Relaxed structures from a DFT study of Si on In's site at the In core of the 90° Shockley partial in InP (F-43m)

They can include metastable forms and reference structures, such as a clean host or a free molecule. Learned potentials proposed many of the starting structures, and made any amorphous part.

The defect in the dipole's cell (In287P288Si, charge +1), relaxed in r2SCAN:
576
Lattice="20.4103 -20.5032 0.021 22.9027 20.5032 -0.0398 0 0 16.707" pbc="T T T"
P 11.417 -10.665 0.022
P 21.136 -7.26 0
P 28.302 -7.268 0.001
In 8.953 -6.36 0.015
In 23.546 -6.4 -0.002
In 30.705 -6.445 0.023
P 30.783 -3.878 0.009
P 37.69 -3.937 -0.001
P 8.854 -3.801 0.015
In 3.959 -2.979 0.007
In 1.103 0.428 0.004
In 8.179 0.404 0.045
P 36.878 2.937 -0.008
P 7.997 2.985 0.003
P 22.066 2.989 -0.014
In 17.346 3.923 0.047
In 24.487 3.866 -0.016
P 24.6 6.42 -0.007
P 31.883 6.36 0.038
P 17.445 6.453 -0.002
In 19.844 7.288 -0.004
In 27.023 7.267 -0.001
In 34.307 7.254 -0.007
P 12.665 9.731 0.011
P 19.839 9.834 0.003
P 27.055 9.828 -0.006
In 15.043 10.615 0.031
In 22.237 10.696 -0.008
In 29.474 10.688 0.007
P 22.18 13.251 -0.015
P 29.442 13.252 -0.015
In 17.39 14.019 -0.004
In 24.586 14.105 -0.021
In 19.635 17.492 -0.031
P 3.528 -0.441 0.069
In 31.866 3.78 0.112
P 15.005 13.16 0.09
In 14.554 0.608 0.217
P 14.9 3.202 0.176
In 33.184 -3.093 0.288
P 33.93 -0.621 0.901
In 12.081 0.616 1.462
P 36.003 -0.632 1.743
P 12.753 -3.713 1.929
In 12.671 -6.296 2.03
P 30.051 -0.505 2.005
In 25.392 0.445 1.99
In 40.843 0.449 2.039
P 11.678 3.158 2.008
In 6.767 3.9 2.037
Si 13.809 3.945 2.041
In 9.053 7.287 2.03
In 23.217 17.507 2.049
P 22.835 20.055 2.047
P 17.626 -17.504 2.089
In 20.038 -16.645 2.094
P 19.912 -14.09 2.092
P 27.079 -14.06 2.067
In 15.03 -13.262 2.098
In 22.318 -13.239 2.091
P 15.035 -10.681 2.093
P 22.283 -10.682 2.087
P 29.446 -10.679 2.077
In 31.859 -9.915 2.088
In 10.215 -9.761 2.115
In 17.462 -9.818 2.094
In 24.682 -9.821 2.088
P 31.848 -7.379 2.093
P 24.719 -7.266 2.085
P 10.23 -7.172 2.102
P 17.515 -7.248 2.098
In 19.944 -6.404 2.091
In 27.119 -6.424 2.085
P 27.227 -3.866 2.075
P 5.217 -3.817 2.107
P 20.1 -3.843 2.095
In 36.513 -3.145 2.102
In 22.526 -2.97 2.079
In 29.624 -3.047 2.094
In 7.639 -2.919 2.14
In 15.28 -2.931 2.059
P 15.924 -0.439 2.11
P 22.951 -0.429 2.057
In 4.775 0.428 2.134
In 18.3 0.416 2.108
P 4.407 2.978 2.073
P 18.515 2.975 2.085
P 25.704 2.992 2.061
In 35.545 3.723 2.08
In 28.162 3.823 2.072
In 20.91 3.857 2.082
P 13.845 6.231 2.08
P 35.508 6.32 2.069
P 21.009 6.412 2.085
P 28.244 6.391 2.081
In 16.24 7.209 2.092
In 30.677 7.24 2.131
In 23.412 7.283 2.084
P 16.218 9.756 2.114
P 23.437 9.84 2.082
P 30.706 9.822 2.096
In 18.616 10.635 2.092
In 25.849 10.698 2.081
P 18.573 13.191 2.094
P 25.81 13.259 2.071
In 20.96 14.075 2.076
In 28.226 14.126 2.077
P 20.83 16.633 2.058
In 34.225 -6.546 2.222
P 7.228 -0.381 2.258
P 33.033 2.882 2.25
P 34.165 -4.009 2.409
In 32.352 0.413 2.651
P 12.291 -0.402 3.841
P 14.821 3.075 3.921
In 28.832 0.424 4.038
In 37.083 0.427 3.992
In 11.63 -2.884 4.08
P 26.446 -0.441 4.13
P 39.561 -0.439 4.057
In 14.678 0.432 4.131
P 36.85 2.971 4.149
P 7.947 3.104 4.113
In 39.29 3.842 4.131
In 17.282 3.86 4.114
In 10.335 3.959 4.11
P 10.252 6.487 4.118
P 12.659 9.768 4.149
P 24.433 16.648 4.142
In 19.635 17.524 4.133
P 21.234 -17.516 4.181
In 23.635 -16.659 4.184
P 16.276 -14.101 4.18
P 23.506 -14.105 4.179
In 18.696 -13.242 4.179
In 25.898 -13.249 4.175
P 11.42 -10.676 4.194
P 18.674 -10.68 4.178
P 25.852 -10.699 4.175
In 28.246 -9.873 4.17
In 13.833 -9.763 4.172
In 21.089 -9.829 4.177
P 21.139 -7.27 4.175
P 28.248 -7.333 4.174
P 13.86 -7.177 4.151
In 30.663 -6.604 4.187
In 16.309 -6.359 4.183
In 23.544 -6.404 4.172
In 9.028 -6.238 4.194
P 30.643 -4.08 4.166
P 37.701 -3.91 4.203
P 16.432 -3.791 4.19
P 23.687 -3.847 4.167
P 9.059 -3.63 4.197
In 3.933 -2.991 4.185
In 18.903 -2.968 4.178
In 26.092 -2.988 4.162
P 3.531 -0.448 4.177
P 19.37 -0.436 4.238
In 1.128 0.434 4.151
In 21.8 0.434 4.176
P 29.354 2.945 4.184
P 22.082 2.986 4.167
In 24.503 3.857 4.156
P 17.413 6.402 4.185
P 24.617 6.419 4.165
P 31.879 6.352 4.243
In 12.66 7.225 4.161
In 34.31 7.239 4.164
In 19.816 7.257 4.171
In 27.037 7.28 4.166
P 19.825 9.808 4.176
P 27.08 9.849 4.165
In 15.052 10.603 4.211
In 22.224 10.68 4.169
In 29.502 10.733 4.175
P 22.171 13.235 4.163
P 29.507 13.314 4.159
In 17.392 14.038 4.187
In 24.574 14.093 4.157
In 31.849 3.772 4.333
P 15.025 13.14 4.261
In 8.351 0.572 4.385
In 32.927 -3.131 4.489
P 32.254 -0.641 5.127
In 10.826 0.575 5.665
P 30.174 -0.639 5.949
P 36.121 -0.504 6.137
In 40.816 0.435 6.147
In 29.585 -3.134 6.24
In 25.361 0.458 6.247
P 4.413 2.986 6.247
P 11.439 3.021 6.181
P 18.43 2.988 6.22
In 20.856 3.842 6.232
In 6.796 3.879 6.235
In 13.804 3.879 6.177
In 28.127 3.853 6.246
P 13.848 6.421 6.243
In 9.063 7.278 6.229
P 25.8 13.242 6.243
In 20.973 14.097 6.249
In 28.215 14.104 6.241
P 20.832 16.655 6.226
In 23.22 17.525 6.228
P 22.846 20.075 6.195
P 17.604 -17.514 6.262
In 20.023 -16.657 6.267
P 19.902 -14.099 6.271
P 27.088 -14.075 6.269
In 15.072 -13.218 6.269
In 22.311 -13.249 6.269
P 22.276 -10.69 6.269
P 29.454 -10.683 6.257
P 15.052 -10.65 6.257
In 31.867 -9.912 6.27
In 10.217 -9.764 6.281
In 17.478 -9.806 6.265
In 24.675 -9.83 6.262
P 31.853 -7.367 6.29
P 24.706 -7.276 6.264
P 10.231 -7.176 6.278
P 17.527 -7.244 6.258
In 27.108 -6.453 6.266
In 19.954 -6.402 6.263
In 12.669 -6.29 6.26
P 27.191 -3.899 6.262
P 5.198 -3.846 6.263
P 20.106 -3.846 6.257
P 12.735 -3.7 6.262
In 36.505 -3.052 6.275
In 22.53 -2.978 6.259
In 7.608 -2.923 6.265
In 15.235 -2.875 6.281
P 6.985 -0.434 6.32
P 22.955 -0.439 6.264
In 4.617 0.425 6.298
In 18.108 0.439 6.293
P 25.684 3.003 6.256
In 35.638 3.846 6.28
P 20.997 6.4 6.257
P 28.233 6.412 6.263
P 35.557 6.407 6.255
In 16.242 7.257 6.279
In 23.404 7.267 6.25
In 30.664 7.267 6.307
P 16.246 9.8 6.299
P 23.431 9.826 6.254
P 30.701 9.84 6.271
In 18.64 10.653 6.268
In 25.844 10.682 6.252
P 18.594 13.202 6.266
In 34.237 -6.538 6.365
P 15.629 -0.317 6.37
P 33.217 2.939 6.433
P 34.191 -3.994 6.484
In 33.842 0.463 6.822
P 10.568 -0.44 8.038
In 29.129 0.429 8.194
In 37.359 0.406 8.169
In 25.899 -13.208 8.344
P 25.878 -10.658 8.347
In 28.281 -9.823 8.345
P 13.891 -7.218 8.325
In 16.327 -6.371 8.343
P 16.47 -3.809 8.331
In 18.923 -2.976 8.345
In 26.103 -2.963 8.345
In 11.264 -2.909 8.26
P 39.745 -0.451 8.281
P 19.349 -0.439 8.334
P 26.641 -0.434 8.263
In 21.758 0.444 8.324
P 36.88 2.939 8.347
P 7.943 2.979 8.322
P 22.042 2.995 8.33
P 29.386 2.972 8.315
P 14.991 3.115 8.295
In 10.298 3.893 8.282
In 17.368 3.905 8.342
In 24.469 3.865 8.334
In 39.296 3.857 8.326
P 10.259 6.438 8.302
P 24.596 6.419 8.346
In 12.656 7.249 8.333
In 19.839 7.288 8.349
In 34.306 7.255 8.347
P 12.654 9.786 8.338
P 27.052 9.825 8.347
In 22.241 10.697 8.344
P 29.438 13.247 8.339
P 22.184 13.254 8.338
In 17.393 14.029 8.349
In 24.588 14.107 8.332
P 24.453 16.663 8.315
In 19.638 17.497 8.322
P 21.233 -17.516 8.354
In 23.634 -16.658 8.353
P 16.281 -14.086 8.362
P 23.516 -14.099 8.355
In 18.701 -13.231 8.362
P 11.417 -10.664 8.376
P 18.673 -10.667 8.36
In 13.841 -9.791 8.351
In 21.09 -9.82 8.358
P 21.136 -7.258 8.358
P 28.307 -7.271 8.353
In 30.71 -6.451 8.369
In 8.948 -6.368 8.369
In 23.547 -6.399 8.356
P 30.786 -3.883 8.359
P 37.693 -3.928 8.352
P 8.847 -3.813 8.368
P 23.694 -3.837 8.352
In 3.962 -2.977 8.36
P 3.531 -0.438 8.422
In 1.106 0.431 8.356
In 8.179 0.403 8.393
P 17.448 6.446 8.36
P 31.883 6.36 8.393
In 27.019 7.264 8.352
P 19.845 9.836 8.357
In 15.045 10.63 8.387
In 29.471 10.684 8.361
P 15.008 13.175 8.441
In 14.531 0.604 8.536
In 31.863 3.78 8.468
In 33.186 -3.092 8.64
P 33.931 -0.62 9.254
In 12.051 0.588 9.821
P 36.004 -0.629 10.095
P 12.748 -3.715 10.281
In 25.381 0.446 10.343
P 17.634 -17.5 10.443
In 20.049 -16.644 10.448
P 19.917 -14.089 10.446
P 27.087 -14.064 10.42
In 22.324 -13.241 10.444
P 15.034 -10.676 10.446
P 22.29 -10.684 10.441
P 29.453 -10.685 10.43
In 31.861 -9.904 10.442
In 17.459 -9.806 10.447
In 24.69 -9.826 10.441
P 31.849 -7.369 10.447
P 24.725 -7.27 10.439
P 17.508 -7.234 10.45
In 19.939 -6.395 10.444
In 27.125 -6.427 10.438
In 12.668 -6.295 10.383
P 27.23 -3.869 10.429
P 20.09 -3.832 10.448
In 29.63 -3.056 10.448
In 22.519 -2.964 10.432
In 15.271 -2.913 10.41
P 30.054 -0.511 10.359
P 22.937 -0.421 10.408
In 40.847 0.453 10.393
P 4.4 2.978 10.425
P 11.434 3.035 10.368
P 18.492 2.988 10.434
P 25.686 2.995 10.416
In 35.545 3.724 10.434
In 28.149 3.821 10.426
In 6.761 3.894 10.386
In 13.79 3.942 10.396
In 20.888 3.858 10.435
P 35.508 6.322 10.422
P 21.006 6.413 10.438
P 28.239 6.389 10.435
P 13.851 6.473 10.434
In 9.066 7.279 10.383
In 16.252 7.271 10.445
In 23.408 7.283 10.437
P 23.438 9.841 10.435
P 30.704 9.82 10.449
In 18.641 10.668 10.446
In 25.849 10.699 10.435
P 18.587 13.218 10.447
P 25.811 13.26 10.425
In 20.974 14.091 10.429
In 28.227 14.128 10.43
P 20.838 16.646 10.411
In 23.225 17.516 10.403
P 22.841 20.062 10.401
In 15.03 -13.258 10.451
In 10.213 -9.762 10.469
P 10.229 -7.175 10.456
P 5.22 -3.815 10.46
In 36.514 -3.14 10.456
In 7.643 -2.917 10.495
P 15.897 -0.423 10.46
In 4.78 0.431 10.487
In 18.273 0.43 10.457
In 30.674 7.238 10.485
P 16.251 9.812 10.468
In 34.227 -6.54 10.576
P 7.235 -0.378 10.611
P 33.033 2.882 10.604
P 34.167 -4.003 10.763
In 32.353 0.412 11.004
P 12.32 -0.42 12.212
In 37.083 0.429 12.346
In 11.637 -2.887 12.441
P 39.563 -0.434 12.409
In 28.831 0.421 12.388
P 21.243 -17.513 12.539
In 23.647 -16.66 12.546
P 16.277 -14.099 12.532
P 23.511 -14.107 12.535
In 25.905 -13.255 12.528
In 18.698 -13.239 12.53
P 11.42 -10.676 12.548
P 18.675 -10.677 12.527
P 25.859 -10.704 12.53
In 28.254 -9.876 12.524
In 13.832 -9.759 12.526
In 21.09 -9.828 12.527
P 21.138 -7.268 12.524
P 28.253 -7.336 12.53
P 13.857 -7.172 12.507
In 30.668 -6.612 12.55
In 23.545 -6.403 12.522
In 16.304 -6.344 12.539
In 9.027 -6.237 12.547
P 30.646 -4.086 12.524
P 23.685 -3.846 12.516
In 3.937 -2.988 12.539
In 18.893 -2.956 12.533
In 26.092 -2.988 12.512
P 3.538 -0.444 12.533
P 26.444 -0.442 12.479
In 1.134 0.437 12.507
In 14.71 0.411 12.543
In 21.788 0.441 12.53
P 29.351 2.942 12.533
P 14.915 2.985 12.507
P 22.056 2.994 12.531
P 36.852 2.973 12.502
P 7.886 3.104 12.5
In 17.305 3.839 12.517
In 39.293 3.844 12.483
In 10.273 3.938 12.462
In 24.484 3.857 12.513
P 17.415 6.394 12.529
P 24.613 6.419 12.518
P 10.262 6.477 12.474
In 34.309 7.239 12.517
In 12.655 7.286 12.514
In 19.81 7.257 12.524
In 27.034 7.28 12.52
P 12.648 9.821 12.53
P 19.832 9.81 12.529
P 27.079 9.849 12.519
In 22.228 10.682 12.524
In 29.501 10.732 12.529
P 22.175 13.238 12.517
P 29.507 13.314 12.513
In 17.396 14.047 12.541
In 24.578 14.096 12.511
P 24.436 16.651 12.496
In 19.638 17.53 12.487
P 37.704 -3.902 12.557
P 16.419 -3.773 12.551
P 9.062 -3.63 12.554
P 19.355 -0.422 12.588
P 31.878 6.351 12.596
In 15.054 10.617 12.562
P 15.029 13.154 12.618
In 8.352 0.584 12.739
In 31.847 3.771 12.685
In 32.928 -3.131 12.844
P 32.254 -0.642 13.481
In 10.837 0.575 14.007
P 30.173 -0.64 14.302
P 36.12 -0.504 14.49
In 40.816 0.435 14.501
P 11.439 3.026 14.528
P 22.847 20.075 14.548
P 17.604 -17.514 14.616
In 20.024 -16.657 14.621
P 19.902 -14.099 14.622
P 27.088 -14.072 14.633
In 15.072 -13.218 14.621
In 22.311 -13.249 14.621
P 22.276 -10.69 14.619
P 29.454 -10.684 14.618
P 15.052 -10.65 14.609
In 10.217 -9.764 14.635
In 17.478 -9.806 14.615
In 24.675 -9.83 14.611
P 24.706 -7.276 14.614
P 10.231 -7.175 14.632
P 17.527 -7.244 14.606
In 27.108 -6.453 14.617
In 19.953 -6.401 14.612
In 12.668 -6.29 14.62
P 27.19 -3.899 14.613
P 5.199 -3.844 14.618
P 20.105 -3.845 14.604
P 12.733 -3.7 14.63
In 29.585 -3.135 14.593
In 36.505 -3.052 14.63
In 22.53 -2.977 14.608
In 7.608 -2.922 14.619
P 22.955 -0.438 14.611
In 25.361 0.458 14.597
P 4.413 2.986 14.624
P 18.425 2.991 14.644
P 25.684 3.003 14.604
In 20.853 3.843 14.62
In 35.637 3.846 14.632
In 6.794 3.883 14.633
In 13.804 3.876 14.616
In 28.126 3.853 14.596
P 13.85 6.418 14.588
P 20.996 6.401 14.612
P 28.233 6.413 14.615
P 35.557 6.406 14.607
In 9.064 7.277 14.568
In 16.243 7.257 14.613
In 23.404 7.267 14.605
P 16.246 9.799 14.648
P 23.432 9.827 14.61
P 30.701 9.841 14.624
In 18.64 10.653 14.616
In 25.845 10.683 14.607
P 18.594 13.201 14.619
P 25.801 13.243 14.598
In 20.973 14.097 14.601
In 28.216 14.105 14.595
P 20.832 16.655 14.579
In 23.22 17.525 14.581
In 31.867 -9.913 14.66
P 31.853 -7.369 14.664
In 34.237 -6.538 14.723
In 15.234 -2.886 14.667
P 6.992 -0.431 14.678
In 4.622 0.425 14.657
In 18.124 0.438 14.665
In 30.664 7.267 14.66
P 34.19 -3.995 14.841
P 15.654 -0.332 14.781
P 33.217 2.938 14.784
In 33.842 0.462 15.176
P 10.579 -0.406 16.407
In 29.131 0.431 16.544
In 37.357 0.404 16.523
In 11.269 -2.888 16.625
P 39.743 -0.455 16.633
P 26.643 -0.434 16.612
In 10.351 3.912 16.63
P 21.226 -17.519 16.712
In 23.624 -16.657 16.718
P 16.279 -14.088 16.714
P 23.511 -14.098 16.711
In 18.7 -13.233 16.713
In 25.891 -13.2 16.699
P 18.672 -10.67 16.71
P 25.871 -10.653 16.702
In 13.842 -9.795 16.705
In 21.088 -9.821 16.708
In 28.273 -9.821 16.698
P 13.893 -7.223 16.681
In 16.332 -6.389 16.701
P 16.483 -3.831 16.696
P 23.695 -3.838 16.7
In 18.933 -2.988 16.701
In 26.102 -2.962 16.695
P 19.371 -0.453 16.694
In 21.775 0.439 16.681
P 29.389 2.973 16.663
In 39.293 3.856 16.678
P 10.25 6.445 16.659
In 12.662 7.185 16.685
P 24.45 16.661 16.669
